Relaxed structures: amorphous B50Zn39Ti11 oxide

A learned potential made each cell by melting and quenching, and DFT then relaxed it at 0 K.

A cell of the glass, with its volume free (B22O60Ti5Zn17), relaxed in r2SCAN+rVV10:
104
Lattice="10.6942 0 0 0 10.6942 0 0 0 10.6942" pbc="T T T"
Zn 8.252 4.711 0.028
Zn 0.327 0.373 0.056
B 8.359 0.26 0.213
O 2.849 8.225 0.24
Ti 6.531 2.398 0.252
O 4.752 5.695 0.253
B 1.782 7.421 0.379
O 4.72 1.855 0.535
Zn 0.32 5.14 0.486
Zn 3.178 10.158 0.513
O 8.282 2.732 0.846
O 1.589 3.641 0.8
O 10.571 2.04 1.231
O 6.131 4.098 1.313
B 4.962 4.844 1.31
O 0.793 7.675 1.346
O 8.775 0.514 1.522
B 1.024 2.713 1.584
O 9.409 5.333 1.605
O 1.252 10.03 1.599
B 9.156 1.953 1.706
B 4.896 1.218 1.758
B 0.574 8.882 1.959
O 4.033 0.218 2.145
O 7.984 7.169 2.194
O 3.998 4.674 2.27
O 6.044 1.607 2.45
B 8.96 6.27 2.486
O 1.728 2.367 2.759
O 10.255 8.939 2.894
O 6.523 9.712 2.935
Zn 2.229 0.453 3.089
O 8.96 2.276 3.105
Zn 6.463 3.416 3.14
O 5.247 7.037 3.225
Ti 6.786 8.03 3.295
Zn 7.655 0.536 3.48
B 1.633 3.512 3.625
B 3.96 4.296 3.613
O 0.393 4.024 3.695
O 9.455 6.203 3.819
B 10.221 9.952 3.808
O 2.721 4.067 4.171
O 0.645 10.671 4.158
Ti 9.336 3.735 4.259
O 5.07 4.061 4.341
O 7.649 4.36 4.338
Zn 5.008 10.409 4.341
B 4.635 7.45 4.4
O 9.144 10.411 4.51
O 3.354 0.676 4.687
O 3.551 6.849 4.88
B 8.974 6.92 4.907
O 7.842 7.68 4.876
O 5.303 8.528 5.028
O 6.523 0.659 5.23
O 1.224 8.206 5.42
Ti 10.45 0.936 5.621
O 9.254 2.398 5.672
B 2.525 0.781 5.769
O 1.438 1.668 5.76
Zn 6.296 4.616 5.82
O 9.876 4.491 6.123
O 9.616 6.813 6.106
Ti 2.271 7.094 6.204
B 10.408 5.73 6.404
B 6.358 1.028 6.499
Zn 6.72 8.093 6.523
O 5.904 6.283 6.759
O 2.624 10.608 6.82
B 9.229 3.374 6.879
O 0.966 5.842 6.881
Zn 1.133 9.354 7.01
O 5.067 1.095 7.068
O 10.331 10.562 7.07
O 7.913 3.818 7.22
O 5.672 3.333 7.317
O 7.342 1.486 7.401
O 3.649 5.703 7.441
B 4.75 2.342 7.632
B 4.881 6.2 7.663
O 2.364 8.048 7.814
O 7.225 9.384 7.796
O 9.979 2.812 7.935
B 7.015 2.926 7.859
Zn 8.67 10.64 8.037
Zn 3.214 0.45 8.523
O 3.737 2.408 8.484
Zn 2.112 5.467 8.599
O 1.286 3.737 8.786
B 10.606 3.67 8.833
O 5.106 6.841 8.936
Zn 3.659 8.138 9.197
Zn 6.149 10.039 9.158
O 6.858 2.947 9.305
O 4.352 9.933 9.542
O 9.903 4.459 9.691
Zn 2.468 2.712 9.95
O 7.013 5.909 9.996
B 5.725 6.095 10.022
O 9.305 10.642 9.962
O 2.056 0.785 10.115
O 1.564 6.321 10.29
O 7.042 0.45 10.556

A cell of the glass, with its volume free (B22O60Ti5Zn17), relaxed in r2SCAN+rVV10:
104
Lattice="10.3774 0 0 0 10.3774 0 0 0 10.3774" pbc="T T T"
O 9.439 5.102 0.029
Zn 5.158 6.357 0.017
O 3.332 10.326 0.067
Zn 2.306 8.433 0.173
O 0.449 8.787 0.214
O 2.632 2.28 0.296
O 0.376 1.729 0.517
Zn 4.603 3.406 0.499
O 6.917 5.598 0.516
B 1.316 2.709 0.566
O 3.747 5.117 0.553
B 9.502 1.237 0.717
O 4.091 7.916 0.711
O 1.053 4.025 0.79
B 5.84 1.096 1.338
B 10.137 4.642 1.26
O 8.848 8.227 1.31
B 10.109 8.777 1.372
Zn 8.352 6.368 1.634
Zn 7.159 9.038 1.562
O 5.464 2.319 1.783
B 3.251 5.231 1.826
O 8.806 1.458 1.88
O 0.006 5.88 2.04
B 4.528 8.155 2.007
O 9.304 3.818 2.085
O 6.083 0.087 2.208
O 2.338 6.159 2.196
O 5.8 7.717 2.34
B 8.667 2.679 2.499
O 0.267 9.442 2.455
O 3.794 4.351 2.762
O 3.756 8.794 2.949
B 1.139 5.803 2.969
O 7.634 6.05 3.431
O 7.885 2.861 3.578
O 1.096 4.503 3.56
B 9.97 9.812 3.591
Zn 6.076 2.399 3.711
O 8.682 9.454 3.767
B 4.499 4.773 3.886
Zn 5.069 9.857 3.949
O 1.149 2.217 4.012
O 4.553 6.14 4.142
O 1.148 6.847 4.069
Zn 8.821 4.626 4.155
Ti 6.346 6.972 4.237
B 1.571 3.524 4.344
Zn 3.011 7.531 4.293
O 0.275 0.076 4.606
O 5.186 3.883 4.624
O 6.654 8.844 4.751
O 5.143 1.132 4.913
B 0.754 1.316 4.946
B 7.968 9.406 5.033
B 0.277 6.859 5.151
O 2.476 3.702 5.35
O 9.61 6.069 5.365
O 9.634 3.522 5.533
Zn 3.993 2.511 5.599
O 7.936 0.398 5.664
O 4.047 8.258 5.779
O 6.569 6.339 5.92
O 8.705 8.522 5.993
O 0.603 7.847 6.085
O 0.867 1.555 6.311
O 2.986 10.345 6.297
B 9.959 8.664 6.505
Zn 5.817 0.446 6.6
Zn 8.259 6.455 6.837
B 3.691 9.157 6.839
Zn 4.988 6.849 6.886
B 8.247 0.608 6.978
Ti 9.676 3.391 7.201
Zn 2.568 4.382 7.208
Ti 1.537 0.161 7.318
O 3.15 6.236 7.367
O 4.129 3.197 7.471
O 10.267 9.531 7.534
O 8.822 1.716 7.568
O 4.849 9.548 7.627
O 6.147 2.017 7.846
O 8.38 4.674 7.845
O 2.677 8.578 7.835
O 7.595 10.229 7.945
O 0.841 4.086 7.995
B 2.496 7.21 8.083
B 5.302 3.072 8.151
O 5.903 6.855 8.634
O 8.226 7.49 8.606
O 1.962 0.996 8.822
B 6.934 7.691 9.059
Ti 7.452 1.304 9.203
O 5.674 3.899 9.208
O 1.755 6.926 9.194
Zn 9.326 8.976 9.267
Zn 0.739 5.364 9.429
Ti 7.661 4.562 9.582
Zn 4.953 9.595 9.569
B 2.663 1.014 9.994
O 8.058 2.847 9.961
O 6.638 8.65 10
O 8.906 0.39 10.175
O 6.001 0.908 10.33

A cell of the glass, with its volume free (B22O58Ti4Zn17), relaxed in r2SCAN+rVV10:
101
Lattice="10.3416 0 0 0 10.3416 0 0 0 10.3416" pbc="T T T"
B 6.9 9.496 0.043
O 0.099 2.088 0.095
O 8.168 9.073 0.216
Zn 4.575 0.411 0.297
B 0.596 0.792 0.29
O 3.934 3.721 0.353
O 8.459 4.785 0.386
O 10.249 7.88 0.642
B 3.985 7.407 0.673
Zn 10.059 5.936 0.891
O 2.618 7.46 0.85
O 6.027 9.524 1.181
B 7.87 1.879 1.28
O 1.064 4.638 1.253
O 0.71 0.285 1.546
Zn 5.121 3.212 1.731
O 7.018 2.804 1.818
O 4.656 7.1 1.805
Zn 9.425 9.315 1.782
O 8.545 0.971 2.007
B 0.617 3.614 2.034
O 6.519 5.645 1.99
O 4.37 1.268 2.052
O 9.65 3.365 2.4
Ti 7.887 4.552 2.428
B 6.037 9.12 2.508
O 1.445 2.657 2.575
B 5.787 6.684 2.607
O 9.124 5.995 2.722
Zn 2.402 7.061 2.761
O 6.604 7.947 2.949
Ti 10.227 1.462 3.059
B 4.649 0.703 3.246
O 5.482 9.961 3.431
O 4.564 3.84 3.479
B 4.196 5.139 3.703
O 9.806 9.767 3.672
O 2.861 5.398 3.802
B 9.624 6.694 3.805
O 0.582 7.054 3.799
Zn 2.812 3.081 3.874
O 5.172 6.144 3.881
O 7.488 4.251 4.18
Zn 1.363 9.23 4.182
O 2.902 8.212 4.28
O 4.059 1.242 4.398
O 1.242 0.896 4.489
O 9.247 1.838 4.561
O 8.748 6.984 4.862
Zn 7.615 8.571 4.878
Zn 7.698 2.682 5.206
Zn 2.032 6.816 5.393
O 1.84 2.993 5.548
Ti 9.733 0.226 5.569
B 3.994 0.745 5.707
Zn 7.962 5.475 5.724
B 1.563 1.593 5.758
Zn 5.155 6.631 5.773
O 5.972 8.34 5.847
O 8.104 10.127 5.891
O 0.57 9.058 6.122
O 5.082 0.175 6.305
O 2.821 0.929 6.371
Zn 0.652 4.165 6.353
O 9.056 4.023 6.499
O 3.506 6.079 6.532
B 5.222 9.164 6.608
O 0.517 1.347 6.74
O 0.787 6.007 6.729
O 6.384 5.48 6.832
O 7.51 2.393 7.174
B 0.369 8.52 7.334
B 8.614 3.163 7.473
O 4.527 8.565 7.623
B 3.493 5.602 7.784
O 9.463 8.574 7.91
B 5.942 5.032 8.038
B 1.075 6.39 8.092
O 1.415 7.886 8.057
Zn 2.063 0.999 8.258
O 4.598 5.014 8.363
Zn 6.616 1.46 8.584
O 9.411 3.035 8.572
O 2.329 5.653 8.579
B 4.195 8.727 8.93
O 2.71 2.69 8.998
O 6.794 4.495 9.004
O 10.335 6.216 9.038
O 6.348 10.024 9.286
O 7.635 6.631 9.432
Ti 9.104 7.686 9.447
O 3.425 9.765 9.409
O 0.901 0.058 9.531
O 4.976 1.957 9.472
B 9.298 2.367 9.739
B 3.922 2.807 9.655
B 7.635 5.289 9.764
O 4.556 7.703 9.799
Zn 1.602 8.62 10.016
Zn 2.171 4.374 10.067
O 8.059 1.932 10.192

A cell of the glass, with its volume free (B20O56Ti5Zn16), relaxed in r2SCAN+rVV10:
97
Lattice="10.2914 0 0 0 10.2914 0 0 0 10.2914" pbc="T T T"
O 8.403 2.849 0.007
O 4.302 8.722 0.078
Zn 8.094 0.821 0.19
B 9.4 8.682 0.158
B 5.112 9.945 0.158
Zn 1.016 0.72 0.251
O 6.79 4.845 0.5
O 5.699 6.984 0.825
O 0.8 2.516 0.9
O 3.149 6.883 0.862
Zn 3.213 4.9 1.1
B 5.854 5.66 1.08
B 4.433 7.669 1.076
O 1.929 9.525 1.081
O 5.103 0.184 1.491
O 8.906 8.605 1.516
O 7.109 1.473 1.665
Zn 7.632 3.396 1.792
O 1.521 4.559 1.942
O 4.931 5.094 1.947
B 1.243 3.205 1.967
B 6.047 0.84 2.203
O 4.205 8.129 2.457
O 8.184 6.064 2.785
O 3.938 2.981 2.909
O 9.236 3.948 2.868
Ti 8.033 7.869 2.868
Zn 2.243 8.827 2.906
O 1.605 2.483 3.112
B 2.936 2.256 3.4
B 9.117 5.237 3.367
O 6.384 8.487 3.399
O 6.638 3.649 3.507
B 5.027 8.547 3.484
O 5.941 0.832 3.595
Ti 5.096 4.306 3.72
Zn 1.478 5.392 3.674
O 1.184 10.162 3.925
O 1.662 7.351 4.023
O 8.305 0.952 4.211
O 9.159 8.179 4.237
O 3.134 1.212 4.306
Zn 8.923 2.808 4.346
O 9.957 5.65 4.372
B 6.961 0.886 4.532
O 5.297 6.108 4.646
O 4.29 8.918 4.596
Zn 9.676 10.044 4.72
B 1.946 0.576 4.788
O 2.988 4.921 4.782
Zn 3.396 7.093 5.098
Ti 0.159 7.416 5.444
Zn 4.593 0.36 5.491
O 4.729 3.607 5.558
O 6.494 0.882 5.817
B 3.452 4.108 5.789
B 5.891 6.508 5.79
O 7.88 3.479 5.926
O 10.121 2.857 5.987
O 1.743 0.712 6.1
O 7.202 6.32 6.072
O 10.206 9.006 6.326
Zn 6.197 2.71 6.506
O 1.87 7.135 6.485
O 5.018 7.238 6.641
B 8.988 3.209 6.679
O 2.786 3.818 6.94
O 9.437 6.536 6.887
Zn 1.44 2.442 6.965
B 8.129 6.144 7.054
O 4.227 1.377 7.305
O 4.707 9.412 7.494
B 5.383 8.23 7.557
Zn 0.828 10.098 7.637
B 2.129 7.42 7.765
O 8.907 3.219 8.03
B 4.524 0.357 8.148
O 7.887 5.604 8.308
O 6.428 7.945 8.344
O 2.088 8.679 8.342
Zn 3.999 3.06 8.391
O 5.968 3.31 8.396
O 1.066 1.463 8.654
O 2.469 6.438 8.683
Zn 9.727 6.462 8.937
B 2.042 5.131 9.023
O 0.703 4.905 9.053
Ti 7.435 3.968 9.158
Zn 0.029 3.055 9.448
B 7.11 8.556 9.365
O 4.605 0.599 9.473
O 8.386 8.089 9.534
O 2.99 4.269 9.555
O 6.613 9.636 10.059
O 9.64 10.064 10.068
O 0.301 7.763 10.195
Ti 2.172 8.17 10.24

A cell of the glass, with its volume free (B22O60Ti5Zn17), relaxed in r2SCAN+rVV10:
104
Lattice="10.3455 0 0 0 10.3455 0 0 0 10.3455" pbc="T T T"
Zn 8.379 9.146 0.053
O 8.6 0.664 0.178
O 9.823 2.946 0.171
O 2.582 7.198 0.559
O 6.949 4.717 0.665
B 5.386 7.968 0.761
O 2.565 9.607 0.904
O 6.456 8.764 0.998
Zn 1.791 5.475 1.136
B 4.587 1.587 1.168
Zn 8.669 5.764 1.22
B 0.015 3.456 1.312
O 5.828 2.24 1.398
O 10.322 4.835 1.511
B 2.268 8.337 1.506
Zn 7.763 1.554 1.636
O 4.949 7.111 1.711
O 0.842 8.123 1.693
Zn 1.77 1.174 1.938
O 8.972 8.887 1.966
O 3.76 1.277 2.24
B 10.319 9.049 2.161
O 0.761 2.796 2.265
Ti 6.028 3.914 2.41
O 4.329 4.287 2.714
O 3.045 8.21 2.771
Ti 7.236 8.927 2.836
O 0.438 10.217 2.798
O 7.995 3.041 2.922
B 4.416 7.497 2.981
O 7.208 0.307 3.087
O 2.25 5.364 3.057
O 8.809 6.383 3.105
O 6.651 5.443 3.251
Zn 4.037 10.164 3.475
B 3.614 5.159 3.632
O 5.301 8.618 3.601
Zn 0.811 4.168 3.756
B 7.812 5.778 3.797
O 4.229 6.437 3.879
B 7.437 2.723 4.165
O 6.073 2.972 4.164
Zn 1.988 7.047 4.182
B 0.725 9.908 4.25
O 0.521 8.45 4.376
O 7.994 8.438 4.433
O 2.125 10.263 4.477
Zn 8.276 0.212 4.807
Ti 9.561 7.221 4.883
O 3.428 4.472 5.028
O 0.38 5.859 4.969
O 10.184 0.308 5.104
O 4.021 0.94 5.217
O 8.098 5.652 5.162
O 8.066 2.198 5.254
Zn 4.462 2.821 5.271
O 0.422 3.197 5.374
B 2.703 0.695 5.481
Zn 5.921 8.631 5.572
O 2.874 6.605 6.015
B 7.15 5.764 6.211
O 6.951 10.174 6.248
B 3.424 5.258 6.293
Ti 0.223 1.719 6.392
O 6.657 6.989 6.432
O 1.978 1.21 6.512
B 3.114 7.85 6.581
Zn 6.814 1.738 6.719
Zn 0.456 4.652 6.718
O 9.43 7.707 6.725
O 4.335 8.383 6.782
O 6.93 4.621 6.92
O 4.702 5.299 6.949
O 1.943 8.526 6.864
O 5.237 2.901 7.105
Zn 8.373 9.323 7.296
B 5.611 4.28 7.417
O 2.485 4.642 7.352
O 9.447 0.577 7.705
B 10.256 7.276 7.788
Zn 5.325 7.073 7.878
O 0.034 2.845 7.965
O 0.212 6.015 8.018
B 1.543 8.904 8.123
O 7.351 2.113 8.605
B 2.579 5.175 8.631
O 0.379 8.353 8.599
O 7.452 8.419 8.738
O 3.244 6.413 8.792
O 2.357 9.679 8.869
O 5.607 4.238 9.019
Ti 9.023 1.769 9.086
Zn 5.459 2.245 9.13
O 6.703 6.231 9.156
B 7.673 7.21 9.339
Zn 1.35 2.798 9.402
O 2.207 4.487 9.751
B 6.452 4.998 9.782
B 3.48 7.192 9.896
O 4.675 7.9 9.877
B 2.196 10.27 10.092
O 4.259 1.351 10.223
O 8.684 7.083 10.209
O 1.537 1.104 10.264

A cell of the glass, with its volume free (B22O58Ti4Zn17), relaxed in r2SCAN+rVV10:
101
Lattice="10.4303 0 0 0 10.4303 0 0 0 10.4303" pbc="T T T"
O 5.845 0.049 0.03
O 9.782 1.652 0.109
Zn 1.222 8.317 0.249
O 2.827 6.426 0.327
B 9.468 6.594 0.293
O 3.802 8.653 0.255
O 8.029 3.15 0.501
O 10.034 5.394 0.589
O 2.348 3.104 0.676
B 3.733 7.352 0.666
B 7.912 8.409 0.681
O 0.27 10.01 0.705
Zn 6.521 4.282 0.848
O 8.374 7.129 0.944
Zn 3.262 4.715 1.39
Zn 5.358 9.205 1.368
Zn 0.898 2.139 1.454
O 4.84 7.144 1.568
Zn 9.275 4.142 1.811
O 7.435 9.13 1.767
O 2.163 0.778 2.108
O 1.747 8.285 2.137
O 7.615 4.879 2.422
B 5.35 6.301 2.557
O 1.946 5.297 2.699
O 4.453 1.251 2.805
O 4.85 5.066 2.783
Ti 0.941 9.77 2.758
B 3.071 1.47 2.884
O 10.288 2.936 2.894
B 7.657 6.064 3.102
O 9.617 0.69 3.202
O 6.49 6.796 3.186
O 9.701 8.582 3.191
B 5.39 0.409 3.306
O 6.707 0.674 3.444
Zn 2.372 6.963 3.419
O 4.982 9.474 3.401
Ti 8.171 9.901 3.375
O 2.648 2.435 3.741
B 10.001 1.913 3.763
O 8.807 6.425 3.784
B 9.778 7.397 3.909
Zn 1.913 4.249 4.231
O 1.582 9.972 4.331
O 3.989 7.544 4.368
B 4.882 8.55 4.466
Zn 5.054 4.552 4.698
O 0.42 7.166 4.755
O 7.887 9.238 5.014
O 10.171 1.993 5.103
O 5.287 2.726 5.232
Zn 3.445 1.943 5.413
O 0.468 4.25 5.545
O 3.28 4.911 5.536
O 5.686 8.598 5.603
Zn 1.431 8.776 5.719
O 7.609 2.6 5.821
O 3.976 0.194 5.911
B 6.313 2.138 5.867
B 10.251 3.121 5.896
O 6.034 5.739 5.997
B 6.97 8.968 6.018
Zn 10.386 5.973 6.326
Zn 4.204 6.579 6.264
O 6.125 1.028 6.679
B 4.933 0.29 6.811
O 2.806 7.874 6.786
B 8.175 3.145 6.949
O 2.46 2.476 6.97
O 10.388 9.005 7.033
O 9.541 3.134 7.086
O 8.715 6.406 7.206
O 1.431 0.384 7.338
Zn 2.71 4.448 7.345
O 7.294 9.021 7.336
Ti 7.083 5.643 7.457
B 1.991 1.55 7.822
O 7.404 3.873 7.801
O 1.309 6.292 7.772
B 1.994 7.474 7.824
B 0.355 10.069 7.761
O 4.937 10.156 8.078
O 4.139 5.533 8.221
Zn 8.962 8.139 8.178
O 1.932 8.367 8.875
Zn 3.547 9.309 8.882
O 10.065 10.395 8.875
O 1.764 4.029 9.022
Ti 6.738 10.33 9.016
O 6.28 6.075 9.065
O 7.788 1.411 9.239
O 2.108 1.684 9.203
B 5.046 5.392 9.215
Zn 1.159 5.687 9.728
B 2.123 2.971 9.765
O 10.129 7.338 9.779
O 7.839 8.891 9.837
B 10.21 0.358 10.163
B 8.45 2.107 10.197
O 4.914 4.617 10.37
